Relaxed structures from a DFT study of an O vacancy near the interface of amorphous SiO2 on amorphous InGaZnO4

They can include metastable forms and reference structures, such as a clean host or a free molecule. Learned potentials proposed many of the starting structures, and made any amorphous part.

A periodic cell (Ga40In40O299Si70Zn40, charge +1, net moment 1 μB), relaxed in HSE06:
489
Lattice="11 11 0 -11 11 0 0 0 26.3236" pbc="T T T"
Si -1.673 10.068 0.08
Si 9.323 10.09 0.103
O -3.362 9.97 0.179
O 7.632 9.968 0.189
O -1.21 11.535 0.39
O 9.765 11.559 0.428
O -4.252 12.898 0.426
O 6.727 12.904 0.407
O 1.553 7.495 0.513
Zn -2.116 13.139 0.527
O 1.566 18.507 0.526
Zn -2.151 2.161 0.584
Zn 0.434 5.809 0.601
O -6.324 14.746 0.571
O 4.66 14.767 0.561
Zn 0.446 16.818 0.59
O 2.186 2.516 0.732
Ga -4.709 11.157 0.726
Ga 6.28 11.165 0.702
O 2.178 13.512 0.721
O -8.819 10.472 0.821
O 2.154 10.462 0.807
In -5.601 5.806 0.909
In 5.393 5.794 0.901
O -1.475 6.049 0.994
O -1.463 17.055 0.99
O -4.347 7.463 1.113
O 6.641 7.454 1.1
O -0.999 9.035 1.16
O -0.993 20.05 1.171
In -2.39 18.612 1.843
In -2.384 7.601 1.879
Ga 0.918 8.717 1.91
Ga 0.929 19.714 1.927
Zn 2.991 3.882 1.986
Zn 3.007 14.882 1.976
O -1.921 14.222 2.12
O -1.938 3.214 2.185
O 1.05 4.737 2.209
In -9.084 12.011 2.199
In 1.891 12.011 2.184
O 1.055 15.737 2.19
O -4.956 10.786 2.49
O 6.023 10.8 2.461
O 4.308 5.401 2.669
Zn 4.587 9.405 2.695
O 4.322 16.425 2.673
O 2.695 8.47 2.838
Zn -6.391 9.392 2.753
Ga -0.3 14.604 2.846
Ga -0.309 3.605 2.874
O -8.277 8.47 2.857
O -0.036 7.48 3.087
O -10.25 10.26 3.117
O 0.727 10.255 3.113
O -0.02 18.484 3.097
O -4.989 13.827 3.232
O 5.988 13.858 3.183
O 0.472 2.017 3.344
O 3.491 10.95 3.342
O 0.429 12.997 3.307
Zn -3.136 13.438 3.331
O -7.493 10.939 3.385
O -7.85 13.534 3.447
O 3.112 13.543 3.443
Zn 7.848 13.501 3.464
O 8.155 8.563 3.62
Zn 3.652 6.998 3.725
O -2.838 8.559 3.663
Zn 7.399 10.314 3.81
Ga -5.465 15.502 3.797
Ga 5.543 15.523 3.801
Zn 3.662 17.998 3.772
Zn 0.783 5.905 3.917
Zn -3.596 10.306 3.867
O -3.999 16.597 3.881
Zn 0.798 16.898 3.903
O -3.999 5.629 3.952
In -5.976 12.205 4.043
In 5.014 12.227 3.993
Ga 2.219 9.866 4.149
O 5.126 8.227 4.218
Ga -8.773 9.848 4.174
O 8.546 11.839 4.218
O -2.464 11.867 4.235
O -5.864 8.231 4.305
O -0.663 4.528 4.499
O -0.646 15.493 4.491
In -0.379 0.609 4.641
In -0.383 11.634 4.664
Zn 6.831 7.408 4.779
In -1.038 8.175 4.769
In -1.071 19.157 4.765
Zn -4.153 7.411 4.88
O 2.407 17.131 4.945
O 2.412 6.156 4.954
O 6.162 10.918 5.236
Ga -8.479 13.192 5.157
Ga 2.539 13.203 5.173
O -4.825 10.916 5.298
In -2.588 15.924 5.305
In -2.608 4.941 5.388
O -9.283 11.549 5.413
O 1.708 11.564 5.399
O -6.248 15.603 5.468
O 4.742 15.567 5.46
O 7.287 14.159 5.588
O -8.417 9.003 5.728
O 2.652 9.042 5.697
O -0.463 9.85 5.72
O -3.759 14.212 5.709
O -0.503 20.837 5.713
O -2.375 6.954 5.833
O -2.448 17.936 5.777
Zn 5.044 9.376 5.917
O -6.78 12.891 5.931
O 4.231 12.864 5.898
Zn -5.932 9.32 6.011
O 0.228 7.036 6.099
O 0.154 17.999 6.098
O 1.813 3.567 6.198
O -0.929 1.84 6.299
Zn -0.17 3.633 6.313
Ga 3.109 4.945 6.265
In 7.893 12.225 6.337
O -0.944 12.847 6.341
O 1.843 14.553 6.268
Ga 3.134 15.97 6.295
In -3.121 12.267 6.367
Zn -0.165 14.638 6.368
Ga 1.943 7.54 6.492
Ga 1.855 18.509 6.525
Ga 5.637 14.524 6.742
Ga -5.406 14.509 6.752
O 6.186 7.983 6.865
O -4.745 7.962 6.983
O -1.549 4.788 7.285
In -9.037 10.467 7.264
In 1.989 10.488 7.255
O -1.637 15.78 7.255
O 3.193 6.437 7.4
Ga -0.979 6.631 7.471
O -2.835 10.532 7.476
O 8.099 10.491 7.472
O 2.977 17.375 7.451
Ga -1.027 17.598 7.495
Zn -0.974 9.834 7.591
O -6.773 10.147 7.58
O 4.252 10.146 7.569
Ga 4.484 11.973 7.647
O 6.109 12.838 7.592
Zn -1.027 20.819 7.586
O -4.412 4.915 7.661
Ga -6.543 11.966 7.671
O -4.932 12.849 7.663
O 3.872 3.888 7.876
Zn 5.221 6.646 7.917
Ga 7.468 8.8 7.9
Ga -3.458 8.86 7.93
O 3.976 14.883 7.901
O -4.637 15.901 7.875
O 1.642 8.592 8.158
O -8.3 12.24 8.228
O 2.722 12.258 8.167
O -1.83 19.096 8.229
O 1.559 19.607 8.198
Zn -0.678 1.638 8.328
O -1.762 8.122 8.259
Zn -5.299 6.623 8.395
O -10.734 10.959 8.435
Zn -0.698 12.638 8.38
O 8.459 13.232 8.441
Ga 2.36 14.015 8.442
Ga 2.334 3.001 8.497
O 0.303 10.963 8.467
O -2.583 13.25 8.5
Ga -3.049 4.035 8.601
Ga -3.119 15.048 8.618
O 0.515 3.235 8.744
O 0.427 6.122 8.715
O 0.515 14.246 8.713
O 0.356 17.14 8.748
In 2.284 6.977 9.399
Ga -4.24 12.508 9.445
Ga 6.796 12.488 9.379
In 2.283 17.957 9.399
O -6.655 7.629 9.498
O 4.442 7.6 9.511
Ga -0.228 4.691 9.637
O -4.146 9.123 9.633
O 6.829 9.06 9.623
Ga -0.232 15.677 9.643
In -6.249 9.605 9.747
In 4.748 9.629 9.721
O -6.017 11.707 9.716
O 5.013 11.723 9.671
Zn -6.205 15.109 9.751
Zn 4.785 15.068 9.838
O -2.076 15.986 9.824
O -2.057 4.928 9.906
O 6.599 14.31 9.916
Zn 0.911 9.671 10.013
Zn 0.879 20.612 9.981
O -4.441 14.291 10.076
O 3.065 14.02 10.244
O -7.905 14.039 10.269
O -4.718 6.13 10.424
O 3.491 5.572 10.534
O 3.46 16.553 10.59
O 2.833 10.129 10.703
O -8.16 10.107 10.759
O 10.272 10.337 10.84
O 7.637 11.712 10.817
In 8.319 9.688 10.902
O -0.722 10.336 10.883
O -3.457 11.689 10.897
In -2.673 9.678 10.97
In -7.888 12.111 10.954
In 3.144 12.123 11.006
O 1.395 7.988 11.09
O 1.387 18.981 11.093
Ga -3.081 5.849 11.209
O 0.513 4.992 11.309
Ga -6.232 6.72 11.316
Ga 4.723 6.816 11.306
O 0.45 15.949 11.333
Ga -2.869 16.836 11.263
O -4.694 16.928 11.329
O -1.269 2.511 11.405
O -1.255 13.43 11.409
Zn 2.362 4.319 11.543
Zn 2.291 15.273 11.526
O -2.06 7.304 11.679
O -1.929 18.318 11.702
Ga -0.464 0.895 11.814
In 7.705 13.643 11.796
O 1.247 1.555 11.93
Ga -0.402 11.877 11.894
In -3.259 13.504 11.941
O -6.234 8.494 12.037
O 4.712 8.574 12.033
O 1.291 12.561 11.998
O 5.696 13.509 12.339
In 0.107 6.926 12.355
In 0.181 17.907 12.401
Zn -0.522 3.879 12.578
O -3.387 4.627 12.556
Zn -0.667 14.882 12.618
O -2.885 15.498 12.559
In -8.304 8.917 12.699
In 2.682 8.915 12.756
O 7.572 9.483 12.828
O -3.445 9.506 12.894
O -5.192 13.766 12.873
O -7.369 12.321 13.002
O 4.363 5.89 13.091
O 3.601 12.138 13.074
O 4.595 16.72 13.078
In -4.866 15.799 13.309
O 9.927 11.055 13.409
O 2.23 17.873 13.389
O 2.393 4.197 13.485
O 2.043 6.902 13.488
Ga -5.246 9.184 13.523
Ga 5.752 9.208 13.519
O -1.072 11.024 13.456
Si 5.111 12.546 13.536
O 2.482 15.183 13.453
Zn -2.505 7.882 13.566
Zn -2.449 18.945 13.574
O -0.788 5.519 13.652
O -0.622 8.384 13.709
O -9.612 10.172 13.718
O 5.926 11.139 13.65
O -5.092 11.197 13.681
Si -5.935 12.572 13.712
O -0.65 16.535 13.733
O -0.56 19.409 13.736
O 1.367 10.118 13.755
Zn 7.904 11.202 13.784
In 1.811 2.039 13.916
Zn -3.086 11.14 13.949
In 5.981 15.223 13.891
Si 3.148 16.626 13.899
Si 2.987 5.663 13.966
In 1.899 13.106 13.989
O 8.192 13.108 13.999
O -0.201 2.716 14.087
O -2.756 13.032 14.1
O -0.159 13.69 14.108
Si -0.137 20.911 14.145
Si -0.156 9.859 14.167
O -4.354 7.745 14.417
O 6.664 7.76 14.404
O -6.903 9.208 14.481
O 4.095 9.207 14.514
O 5.133 13.547 14.772
Si -1.563 2.567 14.956
Si -1.498 13.535 15.011
Si -1.24 5.458 15.201
O -6.272 13.142 15.179
O -4.627 16.241 15.243
Si -1.201 16.458 15.24
O -2.336 6.654 15.435
O -2.355 17.614 15.418
O -1.928 4.04 15.53
O -4.624 5.292 15.53
O 3.357 5.651 15.538
O 3.438 16.64 15.49
Si -3.985 6.72 15.634
O -1.845 15.017 15.579
Si -4.007 17.661 15.574
O -0.58 9.998 15.741
O -0.591 21.078 15.708
O -9.188 12.805 15.878
O 2.091 12.981 15.962
O 0.043 5.667 16.145
Si -6.944 9.599 16.066
Si 4.078 9.686 16.077
O -1.299 1.577 16.199
O -1.224 12.526 16.241
O 0.04 16.745 16.204
O -5.591 10.462 16.312
O 5.4 10.592 16.272
O -3.062 10.728 16.415
O 7.908 10.78 16.439
O -8.291 10.377 16.454
O 2.765 10.498 16.508
Si 9.512 11.039 16.641
Si -1.451 10.986 16.663
Si -6.152 13.304 16.789
O 6.599 7.189 17.036
Si -8.643 11.862 17.027
Si 3.605 16.109 17.018
Si 3.57 5.113 17.054
O -4.329 7.387 17.058
O -6.795 8.351 17.053
O 4.268 8.449 17.076
Si 2.469 11.981 17.133
O 4.379 14.718 17.053
O -6.468 14.829 17.117
Si -4.446 11.119 17.224
Si 6.527 11.19 17.235
O -4.686 12.728 17.224
O 6.309 12.781 17.4
O 2.078 4.827 17.629
Si 0.597 5.489 17.639
O -7.231 12.427 17.602
O 2.111 15.974 17.645
Si 0.599 16.538 17.683
Si -5.725 7.463 17.875
Si 5.246 7.464 17.886
Si 4.954 13.518 17.937
O 4.349 6.137 18.031
O 3.781 12.408 18.003
O 4.496 17.065 17.986
O -1.095 10.751 18.205
O 9.918 10.784 18.172
O 1.267 11.881 18.211
O 0.68 6.984 18.261
O -9.668 11.795 18.266
O 0.581 18.016 18.342
O -0.417 4.584 18.517
O -0.386 15.557 18.516
O 6.513 10.527 18.709
O -4.462 10.558 18.731
Si -0.059 0.681 19.057
Si -0.076 11.694 19.054
O -0.837 2.079 19.254
O -5.258 8.104 19.295
O 5.777 8.082 19.293
O -0.894 13.069 19.282
O 5.348 14.095 19.405
O 2.672 8.135 19.614
O 2.624 19.141 19.618
Si 1.248 7.375 19.709
Si -0.621 3.581 19.766
Si -0.646 14.576 19.767
Si 1.198 18.389 19.768
Si -5.101 9.618 19.883
Si 5.912 9.603 19.881
O -6.623 9.999 20.3
O 4.397 9.984 20.321
O 3.181 3.92 20.393
O 1.471 6.015 20.535
O 0.24 8.37 20.489
O -10.766 11.014 20.485
O 0.257 11.014 20.468
O 3.121 14.939 20.479
O 1.429 17.026 20.585
O 0.214 19.382 20.575
O 0.693 3.537 20.688
O -1.863 4.073 20.699
O 0.652 14.53 20.71
Si 4.711 14.842 20.668
Si -6.224 14.883 20.65
O -1.891 15.097 20.685
O 5.218 16.374 20.848
O 5.196 5.44 20.885
Si -7.635 8.873 20.862
Si 3.374 8.873 20.878
Si 1.862 4.552 21.061
Si 1.794 15.56 21.118
O -4.248 9.764 21.234
O 6.772 9.766 21.23
Si 0.636 9.711 21.323
Si 0.641 20.735 21.366
O -6.913 7.71 21.745
O -8.775 9.649 21.703
O 2.212 9.64 21.692
O 4.08 7.737 21.805
O -5.977 14.032 22.019
O 5.025 14.018 22.017
Si -5.99 6.42 22.058
Si 5.023 6.463 22.115
Si -2.145 3.951 22.284
Si -2.154 14.971 22.274
O -4.51 6.933 22.403
O 6.51 6.976 22.425
O -3.414 14.02 22.56
O 7.589 14.006 22.56
O 2.021 4.711 22.654
O -0.14 9.764 22.716
O 1.92 15.717 22.713
O -2.095 8.023 22.821
Si -4.209 10.358 22.757
Si 6.799 10.361 22.754
O -4.889 11.824 22.842
O -2.06 19.042 22.843
O -0.116 20.818 22.768
O 6.109 11.82 22.854
O -0.803 3.435 23.015
O -2.444 5.4 23.002
Si -4.851 13.419 22.996
Si 6.148 13.416 22.995
O -0.808 14.451 22.993
O -2.442 16.418 22.996
O -2.627 10.594 23.061
O 8.379 10.607 23.064
Si -3.137 6.865 23.202
Si -3.112 17.89 23.214
O 4.363 16.592 23.319
O 4.414 5.617 23.384
Si -1.548 9.449 23.39
Si 9.467 9.477 23.413
O -4.862 9.361 23.821
O 6.149 9.366 23.824
Si 2.955 5.083 23.898
Si 2.926 16.08 23.903
O -5.197 13.847 24.524
O 5.795 13.868 24.515
Si -0.413 3.463 24.587
Si -0.408 14.475 24.563
O 2.356 6.364 24.707
O 2.371 17.365 24.735
O 0.757 2.383 24.843
O 2.986 3.729 24.804
O -3.413 6.913 24.809
O 0.752 13.387 24.825
O 2.986 14.72 24.799
O -3.389 17.925 24.82
O -1.313 9.393 24.978
O -1.31 20.425 25
O -8.158 9.107 25.079
O 2.83 9.097 25.069
O -7.994 11.95 25.112
O 2.993 11.94 25.104
O -0.098 4.954 25.181
O -0.097 15.959 25.173
O -1.848 3.193 25.329
O -1.848 14.198 25.296
Si 2.269 2.393 25.436
Si 2.262 13.387 25.426
In -2.293 5.279 25.633
In -4.798 8.455 25.616
In 6.195 8.452 25.613
In -2.288 16.277 25.636
Si 2.747 7.587 25.698
Si 2.762 18.599 25.711
Si -7.814 10.504 25.88
Si 3.168 10.493 25.871
Si -5.027 14.207 26.089
Si 5.959 14.219 26.083
O -6.685 7.298 26.183
O 4.298 7.283 26.18
O -4.12 4.561 26.302
O -6.208 10.325 26.319
O 4.774 10.313 26.318
O -4.115 15.556 26.297

A periodic cell (Ga40In40O299Si70Zn40), relaxed in HSE06:
489
Lattice="11 11 0 -11 11 0 0 0 26.3236" pbc="T T T"
O -4.128 4.539 0.017
O -6.253 10.304 0.031
O 4.75 10.298 0.012
Si 9.293 10.049 0.062
Si -1.686 10.082 0.102
O 7.601 9.946 0.157
O -3.376 9.957 0.182
O 9.738 11.527 0.333
O -4.312 12.888 0.294
O -1.268 11.559 0.423
O 6.703 12.881 0.409
O 1.572 7.461 0.5
O -6.356 14.76 0.49
O 1.552 18.481 0.526
Zn 0.441 5.79 0.587
Zn 8.841 13.127 0.577
Zn -2.182 13.167 0.562
O 4.64 14.754 0.569
Zn 0.427 16.794 0.582
O 2.179 2.493 0.704
Ga 6.263 11.139 0.713
Ga -4.731 11.162 0.694
O 2.172 13.478 0.727
O -8.879 10.441 0.808
O 2.122 10.42 0.81
In -5.603 5.787 0.94
In 5.408 5.772 0.892
O -1.463 6.04 1.002
O -1.482 17.049 0.951
O -4.347 7.444 1.142
O 6.66 7.428 1.094
O -0.994 9.049 1.171
O -1.015 20.044 1.157
In -2.366 7.6 1.877
Ga 0.949 8.717 1.899
In -2.381 18.589 1.869
Ga 0.928 19.717 1.912
Zn 3 3.866 1.96
Zn 2.994 14.861 1.981
O -1.949 3.201 2.165
O 1.051 4.719 2.187
In -9.094 12.003 2.189
In 1.9 11.989 2.2
O -1.958 14.221 2.166
O 1.043 15.723 2.185
O -4.945 10.8 2.462
O 6.046 10.769 2.476
O 4.326 5.388 2.654
Zn -6.378 9.389 2.726
Zn 4.618 9.376 2.74
O 4.314 16.398 2.688
O -8.281 8.461 2.843
O 2.723 8.455 2.839
Ga -0.316 3.6 2.855
Ga -0.318 14.597 2.855
O -0.017 7.483 3.083
O 0.751 10.245 3.123
O -0.034 18.476 3.08
O 0.744 21.245 3.119
O -5.006 13.834 3.178
O 5.988 13.828 3.201
O 0.431 1.992 3.291
O -7.49 10.933 3.339
O 3.506 10.928 3.348
O 0.43 12.994 3.3
O -7.88 13.526 3.427
O 3.117 13.523 3.445
Zn -3.143 13.49 3.461
Zn 7.852 13.486 3.458
O 8.165 8.549 3.644
O -2.829 8.559 3.648
Zn 3.667 6.975 3.742
Zn -3.588 10.308 3.843
Ga -5.448 15.503 3.795
Ga 5.546 15.498 3.81
Zn 3.662 17.992 3.759
O -3.992 5.603 3.925
Zn 0.806 5.897 3.891
Zn 7.409 10.299 3.857
O -3.985 16.606 3.922
Zn 0.805 16.898 3.894
In -5.968 12.201 4.005
In 5.028 12.192 4.022
Ga -8.761 9.848 4.155
Ga 2.237 9.84 4.162
O -2.447 11.846 4.245
O 8.549 11.842 4.246
O -5.858 8.216 4.266
O 5.137 8.2 4.274
O -0.648 4.52 4.487
O -0.644 15.518 4.49
In -0.365 0.62 4.649
In -0.364 11.619 4.655
Zn -4.156 7.4 4.842
Zn 6.843 7.396 4.85
In -1.041 8.165 4.769
In -1.045 19.168 4.768
O 2.417 6.137 4.937
O 2.414 17.138 4.946
Ga -8.444 13.205 5.165
Ga 2.554 13.202 5.179
O -4.84 10.889 5.257
O 6.156 10.878 5.268
In -2.589 4.947 5.374
O -9.264 11.56 5.384
O 1.733 11.559 5.398
In -2.585 15.945 5.37
O -6.244 15.581 5.457
O 4.756 15.575 5.469
O -3.707 14.175 5.592
O 7.294 14.175 5.603
O -8.371 9.018 5.713
O 2.631 9.013 5.718
O -0.453 9.839 5.717
O -0.455 20.843 5.716
O -2.411 6.961 5.814
O -2.408 17.958 5.818
O -6.745 12.884 5.891
O 4.248 12.872 5.907
Zn -5.939 9.319 5.978
Zn 5.054 9.309 5.987
O 0.188 7.019 6.109
O 0.189 18.027 6.107
O 1.86 3.565 6.236
O -0.89 1.867 6.304
Zn -0.129 3.661 6.324
Ga 3.142 4.976 6.29
O -0.896 12.869 6.305
O 1.864 14.562 6.259
Zn -0.129 14.661 6.33
Ga 3.146 15.981 6.301
In -3.074 12.264 6.357
In 7.932 12.266 6.363
Ga 1.89 7.529 6.525
Ga 1.892 18.534 6.526
Ga -5.354 14.534 6.742
Ga 5.648 14.536 6.757
O -4.773 7.959 6.973
O 6.233 7.958 6.975
In -9.009 10.494 7.246
O -1.549 4.796 7.282
In 1.999 10.491 7.257
O -1.552 15.795 7.282
O -2.823 10.525 7.448
O 2.986 6.376 7.456
Ga -0.985 6.632 7.512
O 8.176 10.528 7.455
O 2.998 17.389 7.459
Ga -0.988 17.635 7.506
Zn -0.959 9.832 7.595
O -6.75 10.166 7.564
O 4.245 10.155 7.575
Ga -6.504 11.989 7.636
Ga 4.499 11.977 7.649
O -4.876 12.849 7.606
O 6.123 12.845 7.61
Zn -0.96 20.832 7.595
O -4.414 4.923 7.693
O -4.419 15.916 7.689
Ga -3.474 8.865 7.891
Ga 7.525 8.867 7.899
O -7.017 14.89 7.903
O 3.988 14.896 7.906
O 1.587 8.627 8.19
O -8.265 12.271 8.15
O 2.739 12.267 8.181
O 1.597 19.635 8.189
Zn -0.639 1.665 8.339
O -1.787 8.132 8.255
Zn -0.642 12.664 8.335
O -1.786 19.134 8.255
Zn -5.296 6.647 8.414
Zn 5.703 6.64 8.403
O -10.689 10.987 8.449
O 0.313 10.99 8.443
O -2.522 13.238 8.448
O 8.483 13.24 8.444
Ga 2.392 3.017 8.48
Ga 2.39 14.024 8.466
Ga -3.034 4.04 8.603
Ga -3.036 15.039 8.602
O 0.561 3.263 8.748
O 0.557 14.264 8.743
O 0.36 6.172 8.796
O 0.365 17.174 8.784
In 2.291 6.977 9.411
Ga -4.202 12.501 9.406
Ga 6.797 12.501 9.405
In 2.293 17.983 9.411
O 4.349 7.648 9.509
O -6.647 7.665 9.531
O -4.16 9.147 9.594
O 6.849 9.142 9.606
Ga -0.215 4.687 9.67
In -6.26 9.649 9.699
In 4.746 9.628 9.725
O -5.98 11.738 9.682
O 5.021 11.722 9.685
Ga -0.217 15.691 9.658
Zn -6.178 15.098 9.824
Zn 4.825 15.1 9.833
O -2.049 4.892 9.932
O -4.383 14.318 9.937
O 6.621 14.319 9.932
O -2.052 15.903 9.924
Zn 0.922 9.649 9.992
Zn 0.933 20.666 9.999
O -7.88 14.014 10.268
O 3.117 14.027 10.257
O -4.701 6.159 10.443
O -4.701 17.155 10.438
O 3.498 5.563 10.575
O 3.502 16.573 10.574
O -8.13 10.148 10.775
O 2.851 10.131 10.762
O -0.702 10.36 10.836
O -3.341 11.742 10.844
O 7.667 11.741 10.829
In -2.661 9.708 10.893
In 8.354 9.719 10.895
O 10.317 10.366 10.87
In 3.161 12.129 11.01
O 1.39 7.999 11.112
In -7.812 12.137 11.072
O 1.399 19.013 11.102
Ga -3.062 5.842 11.221
Ga -3.059 16.855 11.214
O 0.541 4.973 11.334
Ga 4.781 6.743 11.326
Ga -6.217 6.754 11.335
O 0.539 15.983 11.321
O -1.225 13.52 11.436
O -1.21 2.504 11.463
Zn 2.375 4.288 11.537
Zn 2.374 15.297 11.526
O -2.013 7.27 11.681
O -2.003 18.28 11.671
Ga -0.406 11.907 11.835
In -3.254 13.679 11.812
In 7.757 13.662 11.815
Ga -0.386 0.9 11.884
O 1.311 1.59 12.044
O 1.293 12.582 11.995
O -6.26 8.487 12.131
O 4.742 8.493 12.07
In 0.141 17.918 12.347
In 0.13 6.906 12.361
O -5.261 13.508 12.389
O 5.739 13.509 12.356
Zn -0.407 3.83 12.639
O -3.389 4.635 12.576
Zn -0.426 14.85 12.617
O -3.387 15.652 12.574
In -8.291 8.924 12.765
In 2.685 8.925 12.757
O -3.442 9.492 12.796
O 7.58 9.495 12.803
O 4.574 5.718 13.087
O -7.358 12.162 13.138
O 3.624 12.153 13.077
O 4.583 16.715 13.077
O 2.2 6.862 13.415
O 9.954 11.041 13.443
O -1.064 11.052 13.391
O 2.209 17.871 13.393
O 2.467 4.175 13.467
Zn -2.496 7.915 13.53
Ga 5.759 9.209 13.522
Si 5.138 12.553 13.546
O 2.47 15.183 13.456
Zn -2.479 18.914 13.523
Ga -5.24 9.223 13.576
Si -5.843 12.567 13.605
O -0.752 5.49 13.658
O -0.607 8.387 13.7
O 5.942 11.141 13.657
O -5.035 11.156 13.72
Zn -3.068 11.224 13.697
O -0.739 16.509 13.654
O -0.585 19.386 13.707
O -9.611 10.119 13.804
O 1.352 10.122 13.816
Zn 7.924 11.198 13.757
Si 3.13 5.623 13.914
In 5.983 15.239 13.899
In -5.011 15.253 13.906
Si 3.135 16.631 13.897
O -2.742 13.11 14.007
In 1.923 13.075 14
O 8.25 13.089 14.008
In 1.935 2.083 14.056
O -0.117 13.703 14.146
O -0.118 2.686 14.183
Si -0.195 9.88 14.162
Si -0.15 20.868 14.176
O 6.68 7.79 14.405
O -4.3 7.825 14.467
O 4.09 9.244 14.517
O -6.87 9.312 14.605
O -5.817 13.582 14.832
O 5.148 13.556 14.784
Si -1.522 2.536 14.99
Si -1.505 13.559 14.976
Si -1.236 5.437 15.198
Si -1.223 16.462 15.193
O -2.32 6.636 15.433
O -2.321 17.656 15.414
O -1.916 4.014 15.537
O -4.64 5.346 15.516
O 3.436 5.604 15.501
O -1.896 15.036 15.531
O -4.627 16.34 15.532
O 3.433 16.654 15.483
Si -3.966 17.759 15.622
Si -3.96 6.753 15.654
O -0.788 10.026 15.686
O -0.64 21.009 15.731
O 2.137 13.04 15.971
O -8.824 13.06 16.026
O 0.049 5.646 16.135
Si 4.07 9.734 16.077
O 0.052 16.679 16.142
O -1.277 1.532 16.228
Si -6.893 9.813 16.162
O -1.228 12.569 16.218
O 5.38 10.658 16.264
O -5.656 10.831 16.398
O 2.756 10.547 16.514
O 7.89 10.772 16.483
O -8.239 10.57 16.615
O -3.149 10.955 16.647
Si 9.497 10.995 16.671
Si -1.528 11.054 16.692
Si 3.59 5.143 17.049
O 6.684 7.432 17.041
Si 3.615 16.149 17.013
O -4.292 7.389 17.097
O 4.263 8.512 17.096
Si 2.499 12.035 17.142
O 4.441 14.787 17.085
O -6.653 8.58 17.162
Si 6.509 11.217 17.249
Si -8.539 12.059 17.225
O -6.602 14.775 17.222
Si -4.534 11.331 17.43
O 6.343 12.817 17.409
Si 0.552 5.492 17.645
O 2.12 15.962 17.628
Si 0.598 16.495 17.635
O 2.09 5.002 17.663
O -4.755 12.897 17.818
Si -5.687 7.531 17.905
Si 5.291 7.536 17.859
Si 4.993 13.559 17.945
O 4.447 17.178 17.946
O 4.455 6.172 17.953
O 3.819 12.452 18
O 9.896 10.741 18.204
O -1.001 10.751 18.177
O -9.811 11.981 18.214
O 1.313 11.974 18.235
O -7.307 12.499 18.205
O 0.461 6.973 18.297
Si -6.151 13.641 18.27
O 0.558 17.976 18.295
O -0.42 4.49 18.474
O -0.367 15.502 18.481
O 6.424 10.562 18.726
O -4.565 10.525 18.827
Si -0.124 0.7 19.072
Si -0.022 11.692 19.06
O -0.994 2.038 19.333
O 5.771 8.09 19.31
O -0.891 13.034 19.321
O -5.232 8.047 19.38
O 5.371 14.1 19.431
O 2.527 8.096 19.551
O 2.585 19.085 19.631
Si 1.095 7.356 19.716
Si 1.138 18.364 19.733
Si -0.692 3.554 19.762
Si -0.621 14.551 19.76
Si 5.844 9.614 19.888
Si -5.139 9.564 19.971
O 4.304 9.911 20.309
O -6.664 9.913 20.402
Si -6.306 14.718 20.446
O 3.096 3.963 20.477
O 1.329 5.998 20.544
O 0.126 8.361 20.527
O -10.726 11.012 20.468
O 0.351 10.988 20.455
O 3.141 15.03 20.45
O 0.143 19.382 20.495
O 1.319 17.015 20.589
O 0.625 3.489 20.678
O -1.908 4.118 20.693
O 0.686 14.496 20.694
Si 4.717 14.84 20.686
O -1.856 15.098 20.675
O -5.708 16.23 20.712
Si 3.31 8.748 20.816
Si -7.693 8.785 20.904
O 5.295 16.339 20.906
Si 1.743 4.547 21.091
Si 1.786 15.572 21.108
O 6.693 9.806 21.237
O -4.269 9.729 21.308
Si 0.622 9.678 21.342
Si 0.586 20.7 21.336
O 4.046 7.533 21.608
O -8.85 9.542 21.738
O 2.184 9.471 21.726
O -6.98 7.609 21.777
O -5.912 13.851 21.77
Si 5.008 6.272 21.923
O 4.958 13.975 22.029
Si -5.984 6.382 22.105
Si -2.195 3.955 22.276
O 6.456 6.846 22.324
Si -2.151 14.941 22.257
O -4.535 6.964 22.467
O -3.411 13.978 22.502
O 7.531 14.008 22.53
O 1.84 4.708 22.689
O -0.166 9.809 22.724
O 1.934 15.716 22.702
O -0.211 20.78 22.715
Si -4.233 10.334 22.82
Si 6.728 10.347 22.776
O -2.158 19.01 22.786
O -2.093 8.02 22.867
O -4.906 11.796 22.917
O 6.06 11.813 22.922
Si -4.866 13.396 22.907
O -0.862 3.414 23.005
O -2.483 5.394 23.011
Si 6.104 13.412 23.009
O -0.816 14.418 22.994
O -2.459 16.38 22.992
O -2.654 10.583 23.121
O 8.307 10.574 23.095
O 4.341 5.447 23.179
Si -3.145 6.867 23.238
Si -3.189 17.836 23.157
Si 9.391 9.424 23.387
Si -1.552 9.455 23.423
O 4.383 16.534 23.36
Si 2.91 5.022 23.838
O 6.073 9.308 23.798
O -4.896 9.344 23.881
Si 2.928 16.041 23.914
O -5.254 13.935 24.397
O 5.782 13.893 24.525
Si -0.443 3.444 24.572
Si -0.429 14.447 24.57
O 2.956 3.663 24.735
O 2.42 6.322 24.689
O 0.717 2.353 24.828
O -3.406 6.899 24.847
O 0.725 13.354 24.84
O 2.963 14.673 24.793
O 2.376 17.323 24.751
O -3.469 17.888 24.762
O -1.288 9.412 25.005
O -1.36 20.333 24.973
O -8.17 9.067 25.082
O 2.83 9.066 25.066
O -8.035 11.902 25.096
O 2.962 11.9 25.109
O -0.114 4.932 25.171
O -0.105 15.937 25.159
O -1.873 3.181 25.329
O -1.868 14.188 25.304
Si 2.236 2.352 25.408
Si 2.237 13.348 25.433
In 6.181 8.426 25.605
In -2.306 16.28 25.592
In -2.303 5.254 25.662
Si 2.768 7.552 25.686
In -4.808 8.427 25.658
Si 2.756 18.564 25.723
Si -7.85 10.468 25.882
Si 3.148 10.458 25.88
Si -5.071 14.217 25.983
Si 5.943 14.206 26.1
O -6.694 7.272 26.21
O 4.318 7.267 26.172
O -4.13 15.539 26.242
